Relaxed structures from a DFT study of gaseous CCl3Br; name: bromotrichloromethane

They can include metastable forms and fragments. An ion may have rearranged or come apart. Learned potentials proposed many of the starting structures.

The neutral form of CCl3Br (1 Br, 1 C and 3 Cl atoms, singlet), relaxed in ωB97X-D3(BJ):
5
pbc="F F F"
C -0.025 -0.003 0.027
Cl -0.877 -1.534 -0.12
Cl -1.169 1.325 -0.103
Cl 0.79 0.07 1.582
Br 1.281 0.143 -1.387

The cation of CCl3Br (1 Br, 1 C and 3 Cl atoms, charge +1, doublet), relaxed in ωB97X-D3(BJ):
5
pbc="F F F"
C -0.473 -0.05 0.496
Cl -0.913 -1.527 -0.062
Cl -1.231 1.294 -0.061
Cl 0.704 0.084 1.629
Br 1.913 0.199 -2.002

The anion of CCl3Br (1 Br, 1 C and 3 Cl atoms, charge -1, doublet), relaxed in ωB97X-D3(BJ):
5
pbc="F F F"
C -0.192 -0.054 0.116
Cl -0.952 -1.37 -0.741
Cl -1.196 1.373 0.131
Cl 0.294 -0.523 1.725
Br 2.046 0.574 -1.231
